Relaxed structures from a DFT study of Si substituting for Al at the metastable form of the coincidence interface of RuAl(110) with O-terminated α-quartz SiO2(0001)

They can include metastable forms and reference structures, such as a clean host or a free molecule. Learned potentials proposed many of the starting structures, and made any amorphous part.

A slab (Al65O72Ru66Si31, net moment 7.1 μB), relaxed in r2SCAN with the first 38 atoms held:
234
Lattice="0 8.4365 0 -14.9137 0 0 0 0 36.83" pbc="T T F"
Si -7.109 1.477 15.143
Si -12.149 1.539 15.18
Si -4.589 5.694 15.153
Si -9.642 5.775 15.157
Si -14.53 5.957 15.245
Si -2.191 1.655 15.305
O -5.841 2.028 15.995
O -3.254 6.054 16.011
O -13.243 0.809 16.136
O -10.845 1.827 16.102
O -10.687 4.999 16.139
O -5.65 5.104 16.231
O -13.221 6.101 16.18
O -8.434 6.204 16.172
O -8.008 0.705 16.287
O -0.905 1.721 16.315
O -3.345 1.263 16.419
O -0.666 5.483 16.441
Al -2.251 5.518 17.443
Al -5.066 1.272 17.483
Al -14.29 1.354 17.501
Ru -9.938 3.483 17.603
Ru -6.444 3.463 17.618
Al -10.987 1.09 17.748
Al -8.128 5.328 17.744
Al -11.145 5.762 17.732
Ru -9.379 7.643 17.661
Ru -12.75 7.711 17.687
Ru -3.587 7.673 17.713
Al -8.199 1.656 17.82
Ru -0.695 3.489 17.815
Al -14.022 5.457 17.786
Ru -6.732 7.784 17.778
Al -2.129 1.328 17.915
Ru -3.637 3.45 17.902
Al -5.231 5.747 17.865
Ru -0.716 7.587 17.907
Ru -12.616 3.34 17.99
O -3.82 2.891 6.539
O -10.695 7.763 6.499
O -8.729 2.831 6.586
O -1.264 7.031 6.573
O -6.332 7.066 6.594
O -13.5 3.029 6.667
O -9.628 2.01 7.649
O -4.757 2.112 7.599
O -12.022 5.123 7.562
O -2.283 6.341 7.617
O -7.226 6.277 7.684
O -12.546 6.458 7.764
Si -13.149 3.913 7.93
Si -11.301 7.562 7.981
Si -8.736 3.276 8.139
Si -3.82 3.349 8.088
Si -6.303 7.536 8.139
Si -1.307 7.547 8.105
O -1.893 0.547 8.483
O -12.093 0.376 8.633
O -4.467 4.712 8.588
O -6.963 0.45 8.655
O -9.454 4.584 8.673
O -14.4 4.664 8.665
O -12.456 2.995 9.1
O -7.484 2.981 9.122
O -2.605 3 9.089
O -10.188 7.079 9.073
O -5.051 7.22 9.111
O -0.147 7.214 9.167
Si -12.056 1.57 9.706
Si -2.029 1.614 9.683
Si -4.546 5.822 9.748
Si -6.997 1.593 9.787
Si -14.494 5.814 9.769
Si -9.588 5.757 9.759
O -10.558 1.693 10.327
O -0.612 1.908 10.381
O -8.133 6.03 10.435
O -5.542 1.825 10.46
O -13.071 6.062 10.487
O -3.117 6.084 10.458
O -3.045 1.03 10.81
O -8.037 1.142 10.943
O -13.061 1.203 10.948
O -5.604 5.307 10.86
O -0.609 5.371 10.947
O -10.581 5.279 10.955
Si -9.538 1.323 11.506
Si -4.47 1.254 11.524
Si -7.06 5.505 11.523
Si -14.527 1.446 11.556
Si -12.029 5.562 11.596
Si -2.059 5.598 11.579
O -4.972 8.287 12.149
O -7.488 4.095 12.197
O -2.526 4.18 12.2
O -9.948 8.375 12.236
O -0.192 0.1 12.255
O -12.523 4.219 12.346
O -9.568 2.527 12.596
O -4.301 2.311 12.747
O -14.514 2.571 12.731
O -6.952 6.622 12.693
O -11.962 6.726 12.717
O -2 6.704 12.777
Si -8.537 3.542 13.297
Si -3.447 3.536 13.341
Si -5.947 7.715 13.303
Si -10.984 7.83 13.34
Si -13.544 3.64 13.443
Si -1.097 7.883 13.409
O -6.798 0.495 13.922
O -11.862 0.62 13.9
O -4.43 4.652 13.942
O -9.295 4.821 13.919
O -14.431 4.824 14.111
O -2.047 0.528 14.164
O -7.826 2.78 14.526
O -5.09 7.087 14.512
O -2.517 3.05 14.593
O -10.2 7.173 14.587
O -0.129 7.316 14.581
O -12.749 2.947 14.666
Ru -6.613 1.346 19.707
Ru -12.63 1.454 19.654
Ru -3.617 5.541 19.721
Ru -9.618 5.59 19.741
Ru -0.626 1.334 19.805
Ru -9.633 1.359 19.78
Ru -3.714 1.392 19.791
Al -8.133 3.476 19.764
Ru -12.594 5.538 19.766
Ru -6.674 5.599 19.783
Ru -0.726 5.641 19.751
Al -11.115 7.683 19.752
Al -5.127 7.684 19.807
Al -2.125 3.45 19.901
Al -14.216 3.522 19.938
Al -10.999 3.501 19.914
Al -5.22 3.499 19.858
Al -14.034 7.692 19.858
Al -8.156 7.697 19.859
Al -2.238 7.737 19.887
Al -8.11 1.346 21.876
Al -14.083 1.366 21.926
Al -11.138 1.378 21.881
Al -5.173 1.373 21.914
Al -2.176 1.356 21.905
Ru -12.609 3.482 21.932
Ru -9.585 3.465 21.937
Ru -6.668 3.482 21.916
Ru -3.666 3.468 21.936
Al -14.116 5.59 21.902
Al -11.096 5.576 21.895
Al -8.156 5.604 21.903
Al -5.131 5.575 21.875
Al -2.184 5.591 21.926
Ru -12.59 7.69 21.895
Ru -9.648 7.702 21.904
Ru -6.631 7.686 21.917
Ru -3.679 7.693 21.931
Ru -0.671 7.693 21.929
Ru -0.697 3.474 21.987
Ru -12.604 1.365 24.013
Ru -9.633 1.372 23.999
Ru -6.642 1.366 24.018
Ru -3.658 1.36 24.031
Ru -0.691 1.371 24.033
Al -11.119 3.477 24.032
Al -5.148 3.467 24.034
Ru -12.611 5.583 24.001
Ru -9.626 5.578 24.023
Ru -6.629 5.575 24.006
Ru -3.672 5.587 24.032
Ru -0.687 5.578 24.033
Al -14.098 7.694 24.032
Al -11.127 7.69 24.018
Al -8.145 7.69 24.006
Al -5.152 7.695 24.03
Al -2.164 7.688 24.037
Al -14.086 3.473 24.067
Al -8.125 3.475 24.057
Al -2.198 3.475 24.084
Al -14.107 1.366 26.113
Al -11.123 1.373 26.091
Al -8.133 1.372 26.052
Al -5.154 1.361 26.128
Al -14.097 5.585 26.103
Al -11.131 5.58 26.088
Al -8.096 5.57 26.077
Al -5.172 5.576 26.131
Ru -12.613 7.698 26.141
Ru -6.655 7.686 26.14
Ru -3.66 7.697 26.133
Al -2.183 1.371 26.171
Ru -12.579 3.475 26.167
Ru -9.574 3.483 26.206
Ru -6.665 3.462 26.194
Ru -3.697 3.466 26.177
Ru -0.683 3.473 26.168
Al -2.195 5.574 26.166
Ru -9.632 7.687 26.154
Ru -0.685 7.692 26.152
Si -8.169 7.743 28.009
Ru -9.638 1.302 28.197
Ru -6.701 1.321 28.224
Al -14.091 3.477 28.199
Al -2.16 3.48 28.193
Ru -9.635 5.674 28.198
Al -14.076 7.697 28.209
Al -5.082 7.652 28.178
Al -2.206 7.684 28.186
Ru -0.655 1.339 28.347
Ru -12.592 1.402 28.278
Al -10.971 3.485 28.281
Al -5.258 3.491 28.299
Ru -3.714 5.542 28.304
Ru -12.579 5.559 28.264
Ru -0.636 5.609 28.314
Ru -6.702 5.668 28.319
Al -11.266 7.707 28.283
Ru -3.728 1.396 28.381
Ru -8.087 3.495 28.426
Al -2.191 5.573 30.133
Ru -7.035 7.559 30.062
Al -5.299 0.931 30.222
Al -2.166 1.365 30.174
Al -8.236 1.613 30.243
Ru -9.526 7.71 30.192
Ru -11.036 1.313 30.278
Al -14.043 1.719 30.289
Ru -12.369 3.498 30.319
Al -8.354 5.213 30.304
Al -14.047 5.266 30.262
Ru -11.033 5.698 30.269

A slab (Al65O72Ru66Si31, net moment 7.3 μB), relaxed in r2SCAN with the first 38 atoms held:
234
Lattice="0 8.4365 0 -14.9137 0 0 0 0 36.83" pbc="T T F"
Si -7.109 1.477 15.143
Si -12.149 1.539 15.18
Si -4.589 5.694 15.153
Si -9.642 5.775 15.157
Si -14.53 5.957 15.245
Si -2.191 1.655 15.305
O -5.841 2.028 15.995
O -3.254 6.054 16.011
O -13.243 0.809 16.136
O -10.845 1.827 16.102
O -10.687 4.999 16.139
O -5.65 5.104 16.231
O -13.221 6.101 16.18
O -8.434 6.204 16.172
O -8.008 0.705 16.287
O -0.905 1.721 16.315
O -3.345 1.263 16.419
O -0.666 5.483 16.441
Al -2.251 5.518 17.443
Al -5.066 1.272 17.483
Al -14.29 1.354 17.501
Ru -9.938 3.483 17.603
Ru -6.444 3.463 17.618
Al -10.987 1.09 17.748
Al -8.128 5.328 17.744
Al -11.145 5.762 17.732
Ru -9.379 7.643 17.661
Ru -12.75 7.711 17.687
Ru -3.587 7.673 17.713
Al -8.199 1.656 17.82
Ru -0.695 3.489 17.815
Al -14.022 5.457 17.786
Ru -6.732 7.784 17.778
Al -2.129 1.328 17.915
Ru -3.637 3.45 17.902
Al -5.231 5.747 17.865
Ru -0.716 7.587 17.907
Ru -12.616 3.34 17.99
O -3.821 2.892 6.539
O -10.696 7.766 6.498
O -8.729 2.829 6.587
O -1.264 7.031 6.572
O -6.331 7.067 6.593
O -13.501 3.03 6.667
O -9.627 2.008 7.649
O -4.758 2.113 7.599
O -12.022 5.123 7.561
O -2.284 6.342 7.617
O -7.226 6.279 7.683
O -12.546 6.458 7.763
Si -13.149 3.913 7.93
Si -11.302 7.563 7.98
Si -8.736 3.275 8.14
Si -3.821 3.349 8.089
Si -6.302 7.538 8.138
Si -1.307 7.548 8.104
O -1.892 0.547 8.482
O -12.094 0.375 8.635
O -4.468 4.712 8.589
O -6.962 0.452 8.654
O -9.457 4.582 8.674
O -14.4 4.664 8.666
O -12.455 2.995 9.099
O -7.484 2.982 9.123
O -2.607 3 9.089
O -10.189 7.079 9.072
O -5.051 7.22 9.111
O -0.147 7.214 9.166
Si -12.057 1.57 9.707
Si -2.03 1.614 9.683
Si -4.546 5.822 9.748
Si -6.997 1.593 9.787
Si -14.494 5.815 9.77
Si -9.589 5.757 9.759
O -10.559 1.693 10.327
O -0.614 1.909 10.382
O -8.134 6.029 10.434
O -5.543 1.826 10.461
O -13.071 6.063 10.488
O -3.116 6.084 10.457
O -3.046 1.029 10.808
O -8.038 1.141 10.942
O -13.062 1.204 10.948
O -5.604 5.308 10.861
O -0.609 5.371 10.947
O -10.581 5.28 10.956
Si -9.538 1.323 11.506
Si -4.47 1.253 11.524
Si -7.06 5.505 11.522
Si -14.528 1.447 11.557
Si -12.03 5.562 11.597
Si -2.06 5.599 11.579
O -4.972 8.287 12.148
O -7.488 4.095 12.197
O -2.526 4.18 12.2
O -9.948 8.375 12.236
O -0.192 0.1 12.255
O -12.525 4.219 12.345
O -9.568 2.527 12.595
O -4.3 2.311 12.747
O -14.516 2.57 12.732
O -6.953 6.623 12.692
O -11.962 6.725 12.719
O -2 6.704 12.777
Si -8.537 3.542 13.297
Si -3.447 3.536 13.341
Si -5.948 7.715 13.302
Si -10.984 7.83 13.34
Si -13.545 3.64 13.443
Si -1.098 7.883 13.409
O -6.798 0.495 13.923
O -11.862 0.619 13.9
O -4.43 4.652 13.943
O -9.295 4.821 13.919
O -14.431 4.823 14.111
O -2.048 0.527 14.164
O -7.826 2.78 14.526
O -5.09 7.086 14.511
O -2.516 3.05 14.593
O -10.2 7.173 14.587
O -0.129 7.316 14.581
O -12.748 2.947 14.666
Ru -6.613 1.346 19.709
Ru -12.63 1.453 19.654
Ru -3.618 5.541 19.723
Ru -9.618 5.59 19.74
Ru -0.728 5.64 19.75
Ru -0.628 1.333 19.804
Ru -9.632 1.359 19.78
Ru -3.715 1.391 19.793
Al -8.132 3.475 19.764
Ru -12.594 5.537 19.765
Ru -6.673 5.599 19.785
Al -11.115 7.683 19.751
Al -5.127 7.684 19.807
Al -2.128 3.449 19.899
Al -14.216 3.521 19.937
Al -10.998 3.5 19.914
Al -5.219 3.499 19.858
Al -14.035 7.691 19.858
Al -8.154 7.697 19.859
Al -2.239 7.737 19.888
Al -8.108 1.346 21.876
Al -14.084 1.365 21.922
Al -11.136 1.378 21.882
Al -5.174 1.373 21.921
Al -2.178 1.356 21.905
Ru -12.608 3.481 21.93
Ru -9.583 3.464 21.938
Ru -6.667 3.482 21.919
Ru -3.668 3.468 21.938
Al -14.12 5.589 21.898
Al -11.094 5.574 21.895
Al -8.154 5.604 21.903
Al -5.132 5.575 21.882
Al -2.186 5.591 21.927
Ru -12.589 7.689 21.892
Ru -9.648 7.701 21.902
Ru -6.63 7.686 21.918
Ru -3.68 7.693 21.933
Ru -0.674 7.693 21.929
Ru -0.701 3.473 21.982
Ru -12.608 1.366 24.006
Ru -9.625 1.375 24.002
Ru -6.647 1.37 24.027
Ru -3.657 1.361 24.035
Ru -0.693 1.369 24.031
Al -11.115 3.477 24.029
Al -5.147 3.467 24.041
Ru -12.616 5.58 23.993
Ru -9.619 5.573 24.024
Ru -6.634 5.571 24.015
Ru -3.672 5.587 24.038
Ru -0.688 5.579 24.032
Al -14.099 7.693 24.029
Al -11.129 7.689 24.013
Al -8.145 7.69 24.003
Al -5.152 7.695 24.035
Al -2.166 7.687 24.041
Al -14.093 3.472 24.053
Al -8.124 3.475 24.063
Al -2.198 3.476 24.082
Al -14.109 1.365 26.108
Al -11.12 1.356 26.066
Al -8.14 1.357 26.09
Al -5.15 1.367 26.133
Al -14.099 5.584 26.1
Al -11.132 5.596 26.06
Al -8.103 5.589 26.115
Al -5.172 5.574 26.139
Ru -12.621 7.697 26.14
Ru -9.659 7.688 26.12
Ru -6.636 7.69 26.113
Ru -3.656 7.696 26.142
Al -2.176 1.37 26.175
Ru -12.569 3.474 26.168
Ru -9.595 3.483 26.228
Ru -6.671 3.465 26.199
Ru -3.69 3.469 26.181
Ru -0.679 3.473 26.16
Al -2.188 5.576 26.174
Ru -0.681 7.692 26.154
Si -11.057 3.479 28.147
Al -8.187 7.726 28.056
Ru -6.665 1.347 28.243
Ru -12.564 1.406 28.244
Ru -9.691 1.401 28.233
Al -14.101 3.473 28.186
Al -2.148 3.482 28.195
Ru -12.555 5.546 28.232
Ru -9.692 5.568 28.223
Al -14.062 7.696 28.213
Al -5.111 7.656 28.182
Al -2.195 7.682 28.189
Al -5.237 3.488 28.302
Ru -3.705 5.547 28.311
Ru -6.668 5.642 28.346
Ru -0.616 5.607 28.325
Al -11.203 7.7 28.256
Ru -0.634 1.339 28.354
Ru -3.707 1.393 28.378
Ru -8.074 3.492 28.438
Al -2.171 5.568 30.136
Ru -6.961 7.556 30.147
Al -5.252 0.926 30.239
Al -2.15 1.368 30.174
Al -8.204 1.533 30.236
Ru -12.241 3.488 30.219
Al -13.975 5.245 30.244
Ru -9.508 7.703 30.232
Ru -11.092 1.223 30.312
Al -13.975 1.725 30.267
Al -8.341 5.266 30.301
Ru -11.076 5.755 30.304

A slab (Al65O72Ru66Si31, net moment 7 μB), relaxed in r2SCAN with the first 38 atoms held:
234
Lattice="0 8.4365 0 -14.9137 0 0 0 0 36.83" pbc="T T F"
Si -7.109 1.477 15.143
Si -12.149 1.539 15.18
Si -4.589 5.694 15.153
Si -9.642 5.775 15.157
Si -14.53 5.957 15.245
Si -2.191 1.655 15.305
O -5.841 2.028 15.995
O -3.254 6.054 16.011
O -13.243 0.809 16.136
O -10.845 1.827 16.102
O -10.687 4.999 16.139
O -5.65 5.104 16.231
O -13.221 6.101 16.18
O -8.434 6.204 16.172
O -8.008 0.705 16.287
O -0.905 1.721 16.315
O -3.345 1.263 16.419
O -0.666 5.483 16.441
Al -2.251 5.518 17.443
Al -5.066 1.272 17.483
Al -14.29 1.354 17.501
Ru -9.938 3.483 17.603
Ru -6.444 3.463 17.618
Al -10.987 1.09 17.748
Al -8.128 5.328 17.744
Al -11.145 5.762 17.732
Ru -9.379 7.643 17.661
Ru -12.75 7.711 17.687
Ru -3.587 7.673 17.713
Al -8.199 1.656 17.82
Ru -0.695 3.489 17.815
Al -14.022 5.457 17.786
Ru -6.732 7.784 17.778
Al -2.129 1.328 17.915
Ru -3.637 3.45 17.902
Al -5.231 5.747 17.865
Ru -0.716 7.587 17.907
Ru -12.616 3.34 17.99
O -3.819 2.892 6.539
O -10.695 7.765 6.499
O -8.728 2.831 6.586
O -1.264 7.03 6.573
O -6.331 7.066 6.594
O -13.5 3.03 6.669
O -9.625 2.008 7.648
O -4.756 2.112 7.598
O -12.021 5.122 7.565
O -2.283 6.341 7.619
O -7.225 6.277 7.684
O -12.546 6.458 7.763
Si -13.148 3.913 7.932
Si -11.301 7.562 7.98
Si -8.735 3.275 8.139
Si -3.819 3.349 8.088
Si -6.302 7.536 8.139
Si -1.307 7.547 8.105
O -1.892 0.546 8.483
O -12.093 0.375 8.634
O -4.467 4.712 8.589
O -6.963 0.45 8.656
O -9.455 4.581 8.675
O -14.401 4.664 8.666
O -12.457 2.994 9.101
O -7.483 2.981 9.122
O -2.605 3 9.09
O -10.188 7.078 9.072
O -5.05 7.219 9.111
O -0.146 7.214 9.167
Si -12.056 1.569 9.707
Si -2.029 1.614 9.683
Si -4.545 5.822 9.748
Si -6.996 1.592 9.787
Si -14.493 5.814 9.77
Si -9.588 5.756 9.759
O -10.558 1.692 10.327
O -0.612 1.908 10.381
O -8.132 6.029 10.434
O -5.542 1.825 10.46
O -13.07 6.061 10.486
O -3.115 6.084 10.457
O -3.045 1.029 10.81
O -8.037 1.141 10.943
O -13.06 1.202 10.948
O -5.603 5.308 10.861
O -0.608 5.371 10.948
O -10.579 5.28 10.957
Si -9.538 1.323 11.507
Si -4.469 1.253 11.524
Si -7.059 5.505 11.522
Si -14.527 1.446 11.557
Si -12.029 5.562 11.597
Si -2.059 5.598 11.58
O -4.972 8.287 12.149
O -7.487 4.095 12.197
O -2.525 4.18 12.2
O -9.947 8.375 12.236
O -0.192 0.1 12.255
O -12.523 4.219 12.347
O -9.568 2.527 12.595
O -4.3 2.311 12.747
O -14.514 2.571 12.731
O -6.953 6.623 12.693
O -11.963 6.726 12.717
O -2 6.704 12.777
Si -8.537 3.542 13.297
Si -3.447 3.536 13.341
Si -5.947 7.715 13.303
Si -10.984 7.83 13.34
Si -13.544 3.64 13.443
Si -1.097 7.883 13.409
O -6.798 0.495 13.922
O -11.862 0.62 13.9
O -4.43 4.652 13.942
O -9.295 4.821 13.919
O -14.431 4.824 14.111
O -2.048 0.528 14.164
O -7.826 2.78 14.526
O -5.09 7.087 14.512
O -2.516 3.05 14.593
O -10.201 7.173 14.587
O -0.129 7.316 14.582
O -12.749 2.947 14.667
Ru -6.613 1.346 19.706
Ru -12.629 1.454 19.655
Ru -3.617 5.54 19.72
Ru -9.619 5.591 19.741
Ru -0.726 5.642 19.75
Ru -0.626 1.334 19.804
Ru -9.633 1.36 19.78
Ru -3.714 1.393 19.79
Al -8.133 3.476 19.763
Ru -12.594 5.538 19.767
Ru -6.674 5.599 19.783
Al -11.116 7.683 19.751
Al -5.126 7.684 19.806
Al -14.215 3.523 19.938
Al -10.999 3.501 19.915
Al -5.22 3.5 19.858
Al -2.124 3.45 19.901
Al -14.034 7.693 19.858
Al -8.156 7.698 19.86
Al -2.238 7.737 19.888
Al -8.111 1.345 21.874
Al -14.081 1.366 21.926
Al -11.138 1.379 21.884
Al -5.173 1.375 21.916
Al -2.174 1.357 21.902
Ru -12.609 3.483 21.934
Ru -9.585 3.464 21.939
Ru -6.67 3.482 21.916
Ru -3.665 3.47 21.936
Al -14.118 5.591 21.904
Al -11.096 5.575 21.898
Al -8.158 5.606 21.9
Al -5.131 5.575 21.876
Al -2.181 5.592 21.923
Ru -12.59 7.69 21.896
Ru -9.651 7.702 21.903
Ru -6.629 7.687 21.916
Ru -3.679 7.694 21.931
Ru -0.671 7.694 21.93
Ru -0.695 3.474 21.986
Ru -12.606 1.367 24.015
Ru -9.63 1.374 24.003
Ru -6.649 1.366 24.016
Ru -3.652 1.363 24.027
Ru -0.689 1.37 24.031
Al -11.118 3.477 24.035
Al -5.148 3.468 24.03
Ru -12.613 5.582 24.003
Ru -9.625 5.575 24.025
Ru -6.637 5.577 24.003
Ru -3.665 5.588 24.028
Ru -0.689 5.582 24.036
Al -14.095 7.694 24.034
Al -11.134 7.69 24.019
Al -8.146 7.691 23.999
Al -5.147 7.695 24.034
Al -2.168 7.69 24.039
Al -14.091 3.474 24.068
Al -8.125 3.475 24.062
Al -2.193 3.477 24.083
Al -14.112 1.369 26.116
Al -11.124 1.376 26.094
Al -8.126 1.35 26.075
Al -5.15 1.384 26.091
Al -14.101 5.586 26.109
Al -11.137 5.578 26.09
Al -8.092 5.594 26.095
Al -5.166 5.559 26.094
Ru -9.659 7.688 26.114
Ru -6.609 7.686 26.135
Ru -0.686 7.692 26.15
Al -2.177 1.369 26.162
Ru -12.584 3.475 26.166
Ru -9.571 3.483 26.21
Ru -6.664 3.466 26.198
Ru -3.69 3.474 26.182
Ru -0.688 3.479 26.174
Al -2.202 5.583 26.174
Ru -12.619 7.699 26.154
Ru -3.675 7.698 26.17
Al -8.193 7.725 28.055
Si -5.145 7.67 28.11
Ru -6.631 1.327 28.219
Ru -9.649 1.353 28.213
Al -14.086 3.475 28.199
Al -2.186 3.488 28.195
Ru -9.651 5.617 28.202
Al -14.086 7.699 28.217
Al -2.168 7.682 28.192
Ru -3.729 1.326 28.33
Ru -12.594 1.388 28.285
Al -11.009 3.482 28.274
Al -5.211 3.486 28.297
Ru -12.587 5.568 28.275
Ru -3.76 5.63 28.309
Ru -0.648 5.599 28.325
Ru -6.635 5.657 28.31
Al -11.215 7.702 28.281
Ru -0.665 1.351 28.352
Ru -8.07 3.485 28.418
Al -2.217 5.564 30.131
Ru -6.914 7.542 30.108
Al -5.201 0.864 30.222
Al -2.204 1.364 30.165
Al -8.162 1.494 30.209
Ru -9.516 7.686 30.242
Ru -11.048 1.291 30.278
Al -14.053 1.719 30.29
Ru -12.371 3.49 30.333
Al -14.054 5.252 30.27
Al -8.301 5.269 30.27
Ru -11.036 5.689 30.27

A slab (Al65O72Ru66Si31, net moment 7.3 μB), relaxed in r2SCAN with the first 38 atoms held:
234
Lattice="0 8.4365 0 -14.9137 0 0 0 0 36.83" pbc="T T F"
Si -7.109 1.477 15.143
Si -12.149 1.539 15.18
Si -4.589 5.694 15.153
Si -9.642 5.775 15.157
Si -14.53 5.957 15.245
Si -2.191 1.655 15.305
O -5.841 2.028 15.995
O -3.254 6.054 16.011
O -13.243 0.809 16.136
O -10.845 1.827 16.102
O -10.687 4.999 16.139
O -5.65 5.104 16.231
O -13.221 6.101 16.18
O -8.434 6.204 16.172
O -8.008 0.705 16.287
O -0.905 1.721 16.315
O -3.345 1.263 16.419
O -0.666 5.483 16.441
Al -2.251 5.518 17.443
Al -5.066 1.272 17.483
Al -14.29 1.354 17.501
Ru -9.938 3.483 17.603
Ru -6.444 3.463 17.618
Al -10.987 1.09 17.748
Al -8.128 5.328 17.744
Al -11.145 5.762 17.732
Ru -9.379 7.643 17.661
Ru -12.75 7.711 17.687
Ru -3.587 7.673 17.713
Al -8.199 1.656 17.82
Ru -0.695 3.489 17.815
Al -14.022 5.457 17.786
Ru -6.732 7.784 17.778
Al -2.129 1.328 17.915
Ru -3.637 3.45 17.902
Al -5.231 5.747 17.865
Ru -0.716 7.587 17.907
Ru -12.616 3.34 17.99
O -3.822 2.892 6.539
O -10.701 7.766 6.497
O -8.725 2.83 6.587
O -1.264 7.032 6.572
O -6.33 7.07 6.591
O -13.499 3.028 6.669
O -9.625 2.009 7.648
O -4.758 2.114 7.599
O -12.023 5.123 7.561
O -2.284 6.342 7.616
O -7.226 6.282 7.681
O -12.548 6.458 7.763
Si -13.149 3.913 7.931
Si -11.304 7.564 7.98
Si -8.735 3.277 8.139
Si -3.821 3.35 8.088
Si -6.302 7.54 8.137
Si -1.308 7.548 8.104
O -1.893 0.548 8.482
O -12.096 0.377 8.634
O -4.467 4.714 8.588
O -6.962 0.454 8.654
O -9.455 4.585 8.67
O -14.401 4.664 8.666
O -12.456 2.997 9.101
O -7.485 2.984 9.125
O -2.606 3.001 9.089
O -10.19 7.08 9.071
O -5.051 7.222 9.11
O -0.148 7.215 9.166
Si -12.057 1.57 9.707
Si -2.03 1.615 9.682
Si -4.547 5.824 9.747
Si -6.997 1.594 9.787
Si -14.495 5.815 9.769
Si -9.589 5.758 9.757
O -10.559 1.693 10.327
O -0.614 1.909 10.381
O -8.135 6.03 10.434
O -5.543 1.827 10.461
O -13.073 6.063 10.487
O -3.118 6.085 10.458
O -3.046 1.03 10.809
O -8.037 1.141 10.942
O -13.062 1.204 10.948
O -5.605 5.309 10.859
O -0.61 5.371 10.946
O -10.582 5.279 10.952
Si -9.539 1.323 11.506
Si -4.47 1.254 11.524
Si -7.061 5.506 11.521
Si -14.528 1.447 11.556
Si -12.03 5.562 11.595
Si -2.06 5.599 11.579
O -4.973 8.287 12.148
O -7.489 4.096 12.196
O -2.527 4.18 12.199
O -9.948 8.375 12.235
O -0.192 0.1 12.255
O -12.524 4.219 12.345
O -9.568 2.527 12.595
O -4.3 2.311 12.748
O -14.515 2.571 12.731
O -6.953 6.623 12.692
O -11.962 6.725 12.717
O -2 6.704 12.777
Si -8.537 3.542 13.297
Si -3.447 3.536 13.341
Si -5.948 7.715 13.302
Si -10.984 7.83 13.34
Si -13.544 3.64 13.442
Si -1.098 7.883 13.409
O -6.798 0.495 13.923
O -11.862 0.619 13.9
O -4.43 4.652 13.943
O -9.295 4.821 13.919
O -14.431 4.824 14.111
O -2.048 0.527 14.164
O -7.826 2.78 14.525
O -5.09 7.086 14.511
O -2.516 3.05 14.593
O -10.2 7.173 14.586
O -0.129 7.316 14.581
O -12.749 2.947 14.666
Ru -6.612 1.345 19.707
Ru -12.63 1.452 19.654
Ru -3.617 5.538 19.721
Ru -9.619 5.589 19.74
Ru -0.627 1.332 19.805
Ru -9.633 1.358 19.78
Ru -3.714 1.389 19.792
Al -8.132 3.475 19.764
Ru -12.594 5.536 19.766
Ru -6.673 5.597 19.783
Ru -0.727 5.637 19.751
Al -11.116 7.682 19.751
Al -5.127 7.683 19.807
Al -2.126 3.447 19.902
Al -14.215 3.519 19.939
Al -10.999 3.498 19.915
Al -5.219 3.497 19.859
Al -14.035 7.689 19.858
Al -8.155 7.696 19.858
Al -2.237 7.734 19.887
Al -8.109 1.345 21.874
Al -14.082 1.364 21.926
Al -11.138 1.377 21.881
Al -5.173 1.372 21.917
Al -2.177 1.355 21.905
Ru -12.609 3.48 21.933
Ru -9.584 3.462 21.939
Ru -6.667 3.481 21.919
Ru -3.667 3.467 21.94
Al -14.122 5.588 21.897
Al -11.095 5.573 21.893
Al -8.157 5.603 21.899
Al -5.129 5.574 21.873
Al -2.181 5.589 21.926
Ru -12.59 7.687 21.894
Ru -9.649 7.702 21.903
Ru -6.63 7.686 21.917
Ru -3.677 7.691 21.931
Ru -0.673 7.692 21.932
Ru -0.698 3.471 21.986
Ru -12.604 1.363 24.012
Ru -9.629 1.375 24
Ru -6.646 1.37 24.021
Ru -3.658 1.362 24.033
Ru -0.692 1.366 24.033
Al -11.117 3.475 24.036
Al -5.152 3.465 24.044
Ru -12.619 5.579 23.991
Ru -9.624 5.572 24.017
Ru -6.63 5.572 23.998
Ru -3.668 5.583 24.03
Ru -0.686 5.578 24.037
Al -14.097 7.693 24.033
Al -11.13 7.687 24.016
Al -8.147 7.69 24.001
Al -5.145 7.695 24.028
Al -2.169 7.686 24.044
Al -14.092 3.468 24.066
Al -8.123 3.474 24.067
Al -2.194 3.474 24.086
Al -14.11 1.363 26.112
Al -11.124 1.375 26.091
Al -8.131 1.35 26.079
Al -5.151 1.369 26.13
Al -14.092 5.581 26.112
Al -11.156 5.573 26.058
Al -8.087 5.596 26.079
Al -5.164 5.571 26.116
Ru -12.618 7.697 26.144
Ru -9.662 7.684 26.118
Ru -6.627 7.692 26.101
Ru -3.66 7.695 26.144
Al -2.181 1.366 26.172
Ru -12.587 3.469 26.161
Ru -9.565 3.485 26.218
Ru -6.676 3.466 26.221
Ru -3.691 3.466 26.179
Ru -0.684 3.472 26.173
Al -2.194 5.575 26.171
Ru -0.681 7.687 26.155
Ru -9.664 5.631 28.149
Al -8.154 7.725 28.058
Ru -9.66 1.334 28.21
Ru -6.663 1.353 28.242
Al -14.084 3.472 28.201
Al -2.164 3.479 28.199
Al -14.07 7.687 28.216
Al -5.135 7.651 28.195
Al -2.203 7.678 28.187
Ru -0.652 1.335 28.345
Ru -12.595 1.384 28.28
Al -11.01 3.469 28.262
Al -5.225 3.48 28.302
Ru -12.563 5.561 28.282
Ru -6.66 5.62 28.289
Ru -3.717 5.551 28.309
Ru -0.631 5.602 28.323
Al -11.229 7.697 28.279
Ru -3.712 1.381 28.378
Ru -8.103 3.488 28.472
Si -8.309 5.368 30.076
Al -2.189 5.57 30.136
Al -5.262 0.93 30.239
Al -2.159 1.364 30.178
Al -8.205 1.48 30.229
Ru -6.982 7.556 30.182
Ru -9.557 7.678 30.234
Ru -11.064 1.278 30.286
Al -14.049 1.693 30.293
Ru -12.372 3.474 30.325
Al -14.038 5.254 30.27
Ru -10.97 5.603 30.283
